Relaxed structures from a DFT study of these cases:
- methoxo(methyl)bis(methylcyclopentadienyl)hafnium adsorbed on a full inhibitor layer of aniline (bound by aniline + OH* → C6H6N* + H2O; 4.2 per nm²) on amorphous HfO2 with 6.7 OH per nm²
- the reaction [C6H6N]* + Hf(MeCp)2Me(OMe) → Me* + [C6H6N]Hf(MeCp)2(OMe) (Hf(MeCp)2Me(OMe) = methoxo(methyl)bis(methylcyclopentadienyl)hafnium) at a full inhibitor layer of aniline (bound by aniline + OH* → C6H6N* + H2O; 4.2 per nm²) on amorphous HfO2 with 6.7 OH per nm²
- the reaction O-H* + Hf(MeCp)2Me(OMe) → O-Hf(MeCp)2(OMe)* + CH4 (Hf(MeCp)2Me(OMe) = methoxo(methyl)bis(methylcyclopentadienyl)hafnium) at a full inhibitor layer of aniline (bound by aniline + OH* → C6H6N* + H2O; 4.2 per nm²) on amorphous HfO2 with 6.7 OH per nm²
- the reaction O-H* + Hf(MeCp)2Me(OMe) → O-Hf(MeCp)2Me* + MeOH (Hf(MeCp)2Me(OMe) = methoxo(methyl)bis(methylcyclopentadienyl)hafnium) at a full inhibitor layer of aniline (bound by aniline + OH* → C6H6N* + H2O; 4.2 per nm²) on amorphous HfO2 with 6.7 OH per nm²
- methoxo(methyl)bis(methylcyclopentadienyl)hafnium adsorbed on a full inhibitor layer of aniline (bound by aniline + OH* → C6H6N* + H2O; 4.2 per nm²), less one molecule per cell, on amorphous HfO2 with 6.7 OH per nm²
- the reaction O-H* + Hf(MeCp)2Me(OMe) → O-Hf(MeCp)2Me* + MeOH (Hf(MeCp)2Me(OMe) = methoxo(methyl)bis(methylcyclopentadienyl)hafnium) at a full inhibitor layer of aniline (bound by aniline + OH* → C6H6N* + H2O; 4.2 per nm²), less one molecule per cell, on amorphous HfO2 with 6.7 OH per nm²
- the reaction [C6H6N]* + Hf(MeCp)2Me(OMe) → Me* + [C6H6N]Hf(MeCp)2(OMe) (Hf(MeCp)2Me(OMe) = methoxo(methyl)bis(methylcyclopentadienyl)hafnium) at a full inhibitor layer of aniline (bound by aniline + OH* → C6H6N* + H2O; 4.2 per nm²), less one molecule per cell, on amorphous HfO2 with 6.7 OH per nm²
- the reaction O-H* + Hf(MeCp)2Me(OMe) → O-Hf(MeCp)2(OMe)* + CH4 (Hf(MeCp)2Me(OMe) = methoxo(methyl)bis(methylcyclopentadienyl)hafnium) at a full inhibitor layer of aniline (bound by aniline + OH* → C6H6N* + H2O; 4.2 per nm²), less one molecule per cell, on amorphous HfO2 with 6.7 OH per nm²

They can include metastable forms and reference structures, such as a clean host or a free molecule. Learned potentials proposed many of the starting structures, and made any amorphous part.

A slab (C44H59Hf29N5O59), relaxed in r2SCAN+rVV10 with the first 49 atoms held:
196
Lattice="11.0452 0 0 -0.3012 10.8186 0 0 0 35" pbc="T T F"
H 3.936 6.808 6
O 4.147 7.473 6.655
H 0.503 1.544 7.021
H 2.618 3.776 7.005
O 1.034 0.885 7.479
O 1.971 3.436 7.627
H 6.892 8.544 7.691
O 1.544 9.102 7.869
O 9.528 8.735 8.066
Hf 3.057 7.979 8.209
H 4.377 10.627 8.22
O 2.018 6.307 8.3
O 4.565 9.685 8.311
O 6.901 8.257 8.61
Hf -0.088 9.996 8.559
O 10.165 4.413 8.75
Hf 2.333 1.742 8.914
O 4.261 1.958 8.916
Hf 1.026 4.792 8.981
H 6.879 6.044 8.958
O 9.872 0.572 9.287
O 6.962 5.309 9.578
O 7.571 2.533 9.751
Hf 8.725 8.243 9.782
O 1.72 0.124 9.932
Hf 5.617 9.168 10.042
O 1.548 3.061 10.13
Hf 8.717 4.309 10.109
O 3.958 7.954 10.117
Hf 5.618 2.347 10.356
O 9.403 6.454 10.389
O 10.53 9.066 10.431
O 5.564 0.263 10.567
Hf 8.797 1.012 10.78
O 7.66 9.826 10.836
O 0.983 5.385 10.872
O 5.046 4.194 10.951
O 6.887 7.56 10.973
O 9.74 2.813 11.216
Hf 6.206 5.764 11.69
O 1.466 8.172 11.661
Hf 0.733 10.249 11.7
Hf -0.152 6.857 11.828
Hf 0.517 3.438 11.92
O 7.726 4.499 11.956
O 4.279 2.079 12.061
O 6.846 1.814 12.203
Hf 3.387 7.977 12.179
O 5.192 9.052 12.168
O 9.963 0.187 12.262
O 1.003 1.493 12.35
O 4.178 6.126 12.352
Hf 5.148 0.293 12.648
O 10.276 5.036 12.581
O 2.791 10.184 12.554
Hf 4.046 3.955 12.815
O 9.396 8.111 12.792
Hf 7.375 8.696 12.757
O 2.073 4.037 13.155
O 6.746 6.889 13.475
O 6.695 10.461 13.513
Hf 7.476 3.152 13.567
O 5.807 4.34 13.612
O 0.435 9.918 13.724
O 0.368 6.871 13.907
Hf 10.774 1.071 13.984
O -0.055 3.152 14.187
O 8.848 1.753 14.302
O 2.998 8.102 14.264
O 4.448 0.035 14.568
Hf 10.231 5.145 14.561
Hf 10.143 8.614 14.747
O 3.871 2.828 14.809
O 8.285 4.698 14.825
Hf 2.218 10.076 14.784
O 6.491 1.91 14.949
O 7.927 8.749 14.877
H 5.694 4.96 15.003
O 1.573 1.233 15.084
Hf 1.872 3.344 15.097
Hf 7.899 0.153 15.174
O 3.227 5.257 15.206
Hf 7.473 6.655 15.373
Hf 1.889 6.803 15.371
O 9.617 10.54 15.373
O 9.484 6.823 15.598
O 0.755 5.017 15.784
O 0.943 8.637 15.84
Hf 4.854 1.492 15.914
O 5.813 5.384 15.926
H 7.55 3.403 16.643
O 6.51 0.157 16.708
N 3.099 10.694 16.874
Hf 4.154 4.845 17.009
O 2.548 3.459 17.147
H 3.857 10.048 17.105
N 6.882 7.436 17.245
H 0.851 0.611 17.254
N 2.754 6.683 17.417
H 5.951 7.163 17.541
H 3.521 7.355 17.494
H 9.402 8.281 17.465
H 6.274 10.426 17.509
N 5.139 2.865 17.698
C 7.562 3.282 17.716
H 2.221 2.86 17.835
H 9.652 3.725 17.868
H 0.426 5.498 17.99
C 2.813 0.32 18.077
C 1.477 0.739 18.128
C 7.348 8.408 18.093
C 8.687 8.833 18.064
H 4.451 2.572 18.396
C 6.378 2.984 18.395
C 8.746 3.476 18.417
C 1.887 6.988 18.499
H 6.062 5.728 18.728
C 0.685 6.294 18.677
N 5.052 5.619 18.752
H 10.168 10.158 18.809
C 9.124 9.88 18.856
C 6.494 9.033 19.034
H 5.479 8.657 19.146
H 4.619 0.125 19.232
C 3.581 0.446 19.249
C 0.956 1.31 19.288
H 10.965 1.632 19.295
H 3.146 8.549 19.263
C 2.21 8.013 19.388
H 2.724 4.588 19.578
C -0.168 6.638 19.719
C 8.255 10.543 19.718
C 6.421 2.859 19.788
C 8.779 3.375 19.805
H 9.938 6.105 19.829
C 6.945 10.087 19.823
C 4.627 5.497 20.066
H 8.894 0.566 20.307
H 5.503 2.666 20.334
C 3.049 0.996 20.407
C 1.733 1.449 20.432
H 9.7 3.545 20.351
C 3.387 4.915 20.376
C 1.357 8.349 20.426
C 7.606 3.059 20.483
H 6.263 10.558 20.524
C 0.16 7.664 20.597
H 6.409 6.346 20.923
C 5.441 5.904 21.137
H 1.627 9.156 21.097
H 3.67 1.085 21.292
H 1.316 1.881 21.333
H 10.537 7.939 21.403
H 7.607 2.988 21.565
H 8.024 8.391 21.626
C 2.976 4.764 21.692
H 10.433 10.474 21.758
H 2.005 4.324 21.895
H 8.211 0.18 22.508
C 5.034 5.736 22.45
H 9.41 6.291 22.572
C 7.964 7.985 22.626
C 3.796 5.166 22.742
C 10.113 10.776 22.746
C 9.082 0.247 23.141
C 8.679 6.869 23.121
H 1.744 10.131 23.13
H 5.691 6.059 23.25
H 0.624 6.251 23.32
H 1.919 7.45 23.345
H 6.441 9.284 23.614
H 2.193 0.977 23.705
C 7.128 8.454 23.672
H 3.476 5.039 23.769
C 1.705 0.015 23.891
C 0.22 0.16 23.866
C 1.068 7.061 23.914
O 0.142 8.063 24.184
Hf 9.485 8.945 24.342
C 9.095 0.574 24.508
C 8.319 6.656 24.471
C 7.359 7.646 24.806
H 1.447 6.635 24.851
H 1.748 10.466 24.859
C 10.442 0.515 24.954
H 8.237 0.808 25.12
H 8.431 4.603 25.065
H 9.926 5.5 25.314
C 8.838 5.574 25.361
H 6.894 7.759 25.774
H 10.782 0.709 25.96
H 8.556 5.75 26.398
C 9.404 8.919 26.594
H 9.307 7.903 26.987
H 10.337 9.329 26.995
H 8.587 9.51 27.021

A slab (C44H59Hf29N5O59), relaxed in r2SCAN+rVV10 with the first 49 atoms held:
196
Lattice="11.0452 0 0 -0.3012 10.8186 0 0 0 35" pbc="T T F"
H 3.936 6.808 6
O 4.147 7.473 6.655
H 0.503 1.544 7.021
H 2.618 3.776 7.005
O 1.034 0.885 7.479
O 1.971 3.436 7.627
H 6.892 8.544 7.691
O 1.544 9.102 7.87
O 9.528 8.735 8.066
Hf 3.057 7.979 8.209
H 4.377 10.627 8.22
O 2.018 6.307 8.3
O 4.565 9.685 8.311
O 6.901 8.257 8.61
Hf -0.088 9.996 8.559
O 10.165 4.413 8.75
Hf 2.333 1.742 8.914
O 4.261 1.958 8.916
Hf 1.026 4.792 8.981
H 6.879 6.044 8.958
O 9.872 0.572 9.287
O 6.962 5.309 9.578
O 7.571 2.533 9.751
Hf 8.725 8.243 9.782
O 1.72 0.124 9.932
Hf 5.617 9.168 10.042
O 1.548 3.061 10.13
Hf 8.717 4.309 10.109
O 3.958 7.954 10.117
Hf 5.618 2.347 10.356
O 9.403 6.454 10.389
O 10.53 9.066 10.431
O 5.564 0.263 10.567
Hf 8.797 1.012 10.78
O 7.66 9.826 10.836
O 0.983 5.385 10.872
O 5.046 4.194 10.951
O 6.887 7.56 10.973
O 9.74 2.813 11.216
Hf 6.206 5.764 11.69
O 1.466 8.172 11.661
Hf 0.733 10.249 11.7
Hf -0.152 6.857 11.828
Hf 0.517 3.438 11.92
O 7.726 4.499 11.956
O 4.279 2.079 12.061
O 6.846 1.814 12.203
Hf 3.387 7.977 12.179
O 5.192 9.052 12.168
O 9.959 0.189 12.266
O 1.001 1.493 12.35
O 4.178 6.126 12.351
O 10.277 5.037 12.582
O 2.789 10.183 12.554
Hf 5.152 0.294 12.651
Hf 4.046 3.955 12.815
O 9.396 8.11 12.794
Hf 7.375 8.694 12.757
O 2.073 4.038 13.156
O 6.746 6.889 13.476
O 6.698 10.459 13.513
Hf 7.474 3.153 13.565
O 5.807 4.34 13.613
O 0.433 9.919 13.723
O 0.368 6.87 13.909
Hf 10.769 1.071 13.986
O -0.056 3.152 14.186
O 8.844 1.755 14.314
O 2.996 8.101 14.263
O 4.445 0.03 14.569
Hf 10.232 5.147 14.562
Hf 10.144 8.614 14.748
O 3.869 2.829 14.801
O 8.285 4.706 14.812
Hf 2.216 10.074 14.782
O 6.476 1.898 14.932
O 7.925 8.748 14.882
H 5.7 4.957 15.005
O 1.572 1.234 15.082
Hf 1.872 3.341 15.095
Hf 7.894 0.151 15.179
O 3.226 5.26 15.212
Hf 7.477 6.66 15.377
Hf 1.889 6.803 15.374
O 9.615 10.538 15.376
O 9.488 6.827 15.605
O 0.757 5.012 15.788
O 0.943 8.639 15.838
Hf 4.845 1.492 15.911
O 5.818 5.383 15.928
H 7.569 3.307 16.518
O 6.501 0.161 16.71
N 3.091 10.698 16.877
Hf 4.161 4.85 17.007
O 2.578 3.439 17.142
H 3.848 10.055 17.123
H 0.822 0.55 17.237
N 6.872 7.427 17.249
N 2.755 6.697 17.42
H 3.524 7.369 17.497
H 9.345 8.422 17.483
H 6.249 10.417 17.502
C 7.616 3.263 17.593
H 9.715 3.685 17.642
H 5.963 7.097 17.555
N 5.19 2.881 17.674
H 2.221 2.874 17.842
H 0.416 5.521 17.98
C 2.793 0.342 18.068
C 1.447 0.73 18.103
C 7.285 8.413 18.109
C 8.6 8.911 18.099
C 8.824 3.495 18.237
C 6.449 3.031 18.325
H 4.526 2.605 18.4
C 1.864 7.03 18.476
C 0.66 6.339 18.647
N 5.009 5.587 18.797
H 6.022 5.665 18.827
C 8.983 9.938 18.945
H 10.015 10.263 18.922
H 5.39 8.559 19.133
C 6.392 8.976 19.051
H 4.599 0.215 19.235
C 3.557 0.525 19.236
C 0.917 1.346 19.235
H 10.922 1.654 19.226
H 3.094 8.623 19.217
C 2.16 8.084 19.339
H 2.655 4.582 19.526
C 8.898 3.506 19.625
C 6.535 3.018 19.721
C 10.831 6.707 19.662
H 9.891 6.175 19.767
C 8.084 10.514 19.839
C 6.791 10.006 19.894
H 9.837 3.713 20.127
C 4.495 5.57 20.084
H 5.633 2.875 20.309
C 3.232 5.009 20.341
C 1.285 8.446 20.35
C 3.014 1.115 20.371
C 1.693 1.556 20.369
C 7.743 3.267 20.361
H 8.688 0.514 20.482
C 0.09 7.757 20.521
H 6.073 10.41 20.599
H 6.201 6.501 21.011
H 1.537 9.278 20.996
H 1.276 2.039 21.242
C 5.214 6.078 21.18
H 3.625 1.243 21.259
H 10.44 8.048 21.3
H 7.77 3.286 21.444
C 2.682 5.029 21.613
H 1.685 4.628 21.764
H 4.066 9.566 21.844
H 6.56 1.178 21.973
C 4.671 6.069 22.455
H 4.752 3.02 22.732
C 3.395 5.56 22.683
H 6.613 9.46 22.707
C 4.392 9.332 22.85
C 6.438 1.575 22.969
H 5.24 6.488 23.277
H 1.758 7.946 23.316
C 5.734 9.256 23.3
C 5.497 2.554 23.364
H 2.506 2.773 23.438
H 1.609 9.707 23.368
H 1.263 1.505 23.554
H 2.968 5.578 23.678
C 2.052 8.843 23.867
C 3.537 8.958 23.92
H 8.04 0.537 24.125
C 7.23 1.249 24.099
C 2.139 1.939 24.053
O 3.12 0.974 24.243
Hf 4.936 0.37 24.522
C 5.678 2.822 24.741
C 5.716 8.893 24.659
H 1.629 8.786 24.871
H 1.805 2.348 25.014
C 4.359 8.71 25.038
C 6.75 2.008 25.188
H 5.173 4.827 25.289
H 6.574 8.785 25.305
H 3.836 3.696 25.435
C 4.913 3.802 25.569
H 4.011 8.434 26.022
H 7.124 1.974 26.201
H 5.138 3.676 26.628
C 4.83 0.349 26.773
H 3.652 10.593 27.089
H 4.719 1.356 27.185
H 5.4 10.715 27.26

A slab (C44H59Hf29N5O59), relaxed in r2SCAN+rVV10 with the first 49 atoms held:
196
Lattice="11.0452 0 0 -0.3012 10.8186 0 0 0 35" pbc="T T F"
H 3.936 6.808 6
O 4.147 7.473 6.655
H 0.503 1.544 7.021
H 2.618 3.776 7.005
O 1.034 0.885 7.479
O 1.971 3.436 7.627
H 6.892 8.544 7.691
O 1.544 9.102 7.869
O 9.528 8.735 8.066
Hf 3.057 7.979 8.209
H 4.377 10.627 8.22
O 2.018 6.307 8.3
O 4.565 9.685 8.311
O 6.901 8.257 8.61
Hf -0.088 9.996 8.559
O 10.165 4.413 8.75
Hf 2.333 1.742 8.914
O 4.261 1.958 8.916
Hf 1.026 4.792 8.981
H 6.879 6.044 8.958
O 9.872 0.572 9.287
O 6.962 5.309 9.578
O 7.571 2.533 9.751
Hf 8.725 8.243 9.782
O 1.72 0.124 9.932
Hf 5.617 9.168 10.042
O 1.548 3.061 10.13
Hf 8.717 4.309 10.109
O 3.958 7.954 10.117
Hf 5.618 2.347 10.356
O 9.403 6.454 10.389
O 10.53 9.066 10.431
O 5.564 0.263 10.567
Hf 8.797 1.012 10.78
O 7.66 9.826 10.836
O 0.983 5.385 10.872
O 5.046 4.194 10.951
O 6.887 7.56 10.973
O 9.74 2.813 11.216
Hf 6.206 5.764 11.69
O 1.466 8.172 11.661
Hf 0.733 10.249 11.7
Hf -0.152 6.857 11.828
Hf 0.517 3.438 11.92
O 7.726 4.499 11.956
O 4.279 2.079 12.061
O 6.846 1.814 12.203
Hf 3.387 7.977 12.179
O 5.192 9.052 12.168
O 9.967 0.188 12.26
O 1.006 1.495 12.351
O 4.179 6.126 12.35
Hf 5.15 0.292 12.648
O 10.275 5.035 12.58
O 2.79 10.183 12.555
Hf 4.046 3.955 12.814
O 9.395 8.111 12.791
Hf 7.375 8.692 12.758
O 2.074 4.039 13.155
O 6.746 6.886 13.475
O 6.697 10.459 13.512
Hf 7.477 3.153 13.567
O 5.806 4.336 13.616
O 0.435 9.918 13.723
O 0.368 6.87 13.905
Hf 10.775 1.072 13.984
O -0.053 3.152 14.188
O 8.85 1.753 14.3
O 2.997 8.103 14.263
O 4.449 0.034 14.567
Hf 10.232 5.144 14.56
Hf 10.141 8.614 14.747
O 3.87 2.826 14.812
O 8.285 4.696 14.827
Hf 2.218 10.077 14.782
O 6.493 1.907 14.949
O 7.925 8.744 14.88
H 5.697 4.953 15.005
O 1.573 1.233 15.087
Hf 1.874 3.346 15.098
Hf 7.899 0.153 15.174
O 3.224 5.257 15.208
Hf 7.475 6.652 15.376
Hf 1.887 6.805 15.372
O 9.616 10.538 15.369
O 9.486 6.821 15.593
O 0.754 5.018 15.785
O 0.941 8.637 15.838
Hf 4.855 1.491 15.912
O 5.816 5.38 15.929
O 6.514 0.152 16.71
H 7.558 3.406 16.665
N 3.106 10.694 16.873
Hf 4.154 4.846 17.008
H 3.864 10.045 17.096
O 2.544 3.466 17.15
H 0.875 0.657 17.275
N 6.904 7.416 17.262
N 2.755 6.691 17.416
H 9.427 8.256 17.44
H 3.524 7.362 17.49
H 6.291 10.433 17.518
H 5.978 7.142 17.572
N 5.134 2.859 17.694
C 7.558 3.28 17.739
H 2.226 2.851 17.828
H 9.644 3.729 17.921
H 0.422 5.516 17.989
C 8.722 8.82 18.04
C 2.835 0.319 18.084
C 1.508 0.764 18.148
C 7.381 8.399 18.092
H 4.442 2.567 18.387
C 6.366 2.977 18.402
C 8.733 3.474 18.456
C 1.89 6.999 18.499
C 0.685 6.31 18.676
H 10.217 10.152 18.744
N 5.027 5.597 18.771
H 6.041 5.677 18.758
C 9.173 9.876 18.81
C 6.543 9.04 19.036
H 4.645 0.078 19.226
H 5.527 8.671 19.166
C 3.613 0.419 19.252
C 1.005 1.333 19.318
H -0.025 1.674 19.334
H 3.157 8.549 19.269
C 2.217 8.021 19.389
H 2.722 4.554 19.621
C -0.164 6.652 19.722
C 8.319 10.552 19.675
C 6.391 2.848 19.795
C 8.749 3.362 19.843
H 9.942 6.119 19.835
C 7.009 10.101 19.806
C 4.576 5.566 20.084
H 8.971 0.582 20.246
H 5.466 2.653 20.327
C 3.099 0.968 20.419
H 9.663 3.531 20.403
C 3.343 4.977 20.407
C 1.366 8.358 20.429
C 1.793 1.448 20.458
C 7.568 3.041 20.505
H 6.338 10.583 20.51
C 0.167 7.676 20.603
H 6.308 6.537 20.913
C 5.347 6.085 21.137
H 1.642 9.166 21.097
H 3.726 1.033 21.301
H 1.392 1.885 21.364
H 10.545 7.95 21.412
H 7.557 2.956 21.586
C 2.887 4.941 21.716
H 7.958 8.303 21.668
H 10.561 10.408 21.765
H 1.919 4.499 21.929
H 8.393 0.435 22.368
H 8.288 5.197 22.386
C 4.896 6.031 22.448
H 9.791 6.119 22.363
C 3.661 5.462 22.749
C 7.759 8.138 22.719
C 10.239 10.793 22.723
C 9.237 0.434 23.039
C 8.944 5.834 22.988
H 5.515 6.443 23.236
H 1.518 7.456 23.206
H 1.772 9.896 23.252
H 6.453 9.872 23.256
C 8.18 7.016 23.483
C 6.949 8.961 23.552
H 2.37 0.733 23.791
H 9.323 5.238 23.819
H 3.309 5.425 23.773
C 0.315 0.139 23.872
H 0.667 6.145 24.035
C 1.471 10.653 23.976
C 0.949 7.202 24.107
O -0.174 8.011 24.244
C 9.229 0.834 24.388
Hf 9.329 9.139 24.376
C 7.704 7.202 24.795
C 6.939 8.399 24.84
C 10.539 0.649 24.9
H 8.377 1.197 24.944
H 1.607 7.321 24.976
H 1.73 10.283 24.97
H 7.899 6.543 25.628
H 6.447 8.803 25.712
H 10.856 0.856 25.91
C 9.29 9.238 26.625
H 10.287 9.498 26.997
H 8.597 9.986 27.025
H 9.02 8.275 27.068

A slab (C44H59Hf29N5O59), relaxed in r2SCAN+rVV10 with the first 49 atoms held:
196
Lattice="11.0452 0 0 -0.3012 10.8186 0 0 0 35" pbc="T T F"
H 3.936 6.808 6
O 4.147 7.473 6.655
H 0.503 1.544 7.021
H 2.618 3.776 7.005
O 1.034 0.885 7.479
O 1.971 3.436 7.627
H 6.892 8.544 7.691
O 1.544 9.102 7.87
O 9.528 8.735 8.066
Hf 3.057 7.979 8.209
H 4.377 10.627 8.22
O 2.018 6.307 8.3
O 4.565 9.685 8.311
O 6.901 8.257 8.61
Hf -0.088 9.996 8.559
O 10.165 4.413 8.75
Hf 2.333 1.742 8.914
O 4.261 1.958 8.916
Hf 1.026 4.792 8.981
H 6.879 6.044 8.958
O 9.872 0.572 9.287
O 6.962 5.309 9.578
O 7.571 2.533 9.751
Hf 8.725 8.243 9.782
O 1.72 0.124 9.932
Hf 5.617 9.168 10.042
O 1.548 3.061 10.13
Hf 8.717 4.309 10.109
O 3.958 7.954 10.117
Hf 5.618 2.347 10.356
O 9.403 6.454 10.389
O 10.53 9.066 10.431
O 5.564 0.263 10.567
Hf 8.797 1.012 10.78
O 7.66 9.826 10.836
O 0.983 5.385 10.872
O 5.046 4.194 10.951
O 6.887 7.56 10.973
O 9.74 2.813 11.216
Hf 6.206 5.764 11.69
O 1.466 8.172 11.661
Hf 0.733 10.249 11.7
Hf -0.152 6.857 11.828
Hf 0.517 3.438 11.92
O 7.726 4.499 11.956
O 4.279 2.079 12.061
O 6.846 1.814 12.203
Hf 3.387 7.977 12.179
O 5.192 9.052 12.168
O 9.963 0.188 12.263
O 1 1.493 12.346
O 4.176 6.126 12.348
Hf 5.158 0.295 12.644
O 10.279 5.034 12.585
O 2.791 10.184 12.555
Hf 4.044 3.957 12.814
O 9.397 8.109 12.797
Hf 7.377 8.69 12.759
O 2.072 4.026 13.155
O 6.748 6.89 13.474
O 6.702 10.46 13.508
Hf 7.478 3.155 13.568
O 5.807 4.34 13.607
O 0.433 9.919 13.723
O 0.373 6.864 13.905
Hf 10.78 1.072 13.985
O -0.049 3.153 14.2
O 8.852 1.758 14.294
O 3.002 8.104 14.262
O 4.462 0.044 14.56
Hf 10.239 5.144 14.567
O 3.879 2.832 14.816
O 8.289 4.706 14.819
Hf 10.147 8.618 14.755
Hf 2.23 10.075 14.767
O 7.924 8.749 14.891
O 6.495 1.91 14.959
H 5.696 4.983 14.968
O 1.589 1.233 15.065
Hf 1.877 3.346 15.106
Hf 7.898 0.163 15.168
O 3.214 5.255 15.183
Hf 7.485 6.664 15.383
Hf 1.889 6.801 15.369
O 9.614 10.543 15.383
O 9.497 6.826 15.598
O 0.754 5.017 15.811
O 0.938 8.637 15.835
Hf 4.848 1.494 15.916
O 5.813 5.409 15.894
H 7.548 3.615 16.643
O 6.529 0.154 16.722
N 3.099 10.67 16.843
Hf 4.179 4.857 16.985
H 0.767 0.284 17.136
O 2.602 3.43 17.144
H 3.859 10.043 17.116
N 6.943 7.368 17.294
N 2.812 6.73 17.378
H 3.519 7.47 17.386
H 6.32 10.414 17.515
H 6.052 7.02 17.633
N 5.185 2.915 17.681
C 7.599 3.34 17.686
H 9.509 7.979 17.685
H 9.695 3.753 17.828
H 2.165 3.026 17.906
C 2.737 0.32 17.999
C 1.365 0.589 17.984
H 0.808 5.186 18.208
C 7.436 8.309 18.166
C 8.814 8.579 18.262
H 4.495 2.604 18.368
C 6.436 2.946 18.353
C 8.809 3.42 18.362
C 2.041 6.91 18.555
C 1.016 6.013 18.877
C 0.765 1.254 19.047
H 10.746 1.453 19
C 4.888 5.618 18.984
H 5.51 8.834 18.984
C 6.578 9.043 19.018
H 4.514 0.38 19.217
C 3.455 0.631 19.166
H 5.928 5.37 19.219
H 3.062 8.7 19.165
C 9.298 9.521 19.154
H 10.369 9.668 19.222
H 4.698 6.644 19.307
C 2.276 7.991 19.407
C 6.523 2.616 19.71
C 8.892 3.091 19.711
H 4.276 4.999 19.668
C 7.074 9.992 19.907
C 0.253 6.21 20.022
C 8.439 10.245 19.977
C 2.851 1.288 20.231
C 1.502 1.632 20.165
H 9.832 3.164 20.244
H 10.491 5.523 20.249
H 5.627 2.336 20.257
C 7.741 2.677 20.37
H 6.382 10.533 20.547
C 1.513 8.18 20.551
H 9.131 0.164 20.666
H 7.889 5.328 20.943
C 0.495 7.287 20.868
H 1.041 2.158 20.992
H 5.383 7.861 20.987
H 3.427 1.535 21.114
H 1.722 9.031 21.191
H 7.793 2.4 21.418
H 7.914 7.959 21.376
H -0.119 7.434 21.748
C 8.137 5.813 21.876
H 3.414 6.365 21.971
C 5.054 7.853 22.013
C 8.14 7.197 22.106
H 6.445 3.893 22.343
C 4.019 7.049 22.548
N 5.645 4.36 22.745
H 6.091 1.753 22.925
H 6.382 9.354 22.985
C 5.062 2.035 23.136
C 4.706 3.401 23.07
C 8.501 5.166 23.093
C 5.581 8.636 23.067
H 8.586 4.101 23.254
H 3.041 4.743 23.284
C 3.366 3.717 23.357
H 4.461 0.023 23.542
C 4.147 1.06 23.5
Hf 6.237 6.256 23.485
C 8.475 7.408 23.471
C 2.454 2.735 23.715
C 2.83 1.399 23.801
H 1.429 3.025 23.928
C 3.902 7.32 23.931
H 8.562 8.365 23.967
H 2.117 0.636 24.087
C 8.74 6.152 24.073
C 4.888 8.293 24.247
H 1.95 6.565 24.375
C 2.897 6.753 24.885
H 5.062 8.71 25.229
H 3.222 5.809 25.329
O 6.139 5.817 25.37
H 10.228 5.631 25.518
C 9.173 5.916 25.48
H 2.708 7.455 25.697
H 8.59 5.118 25.942
H 9.05 6.815 26.084
C 5.779 6.059 26.689
H 5.036 6.863 26.767
H 5.347 5.157 27.135
H 6.651 6.346 27.287
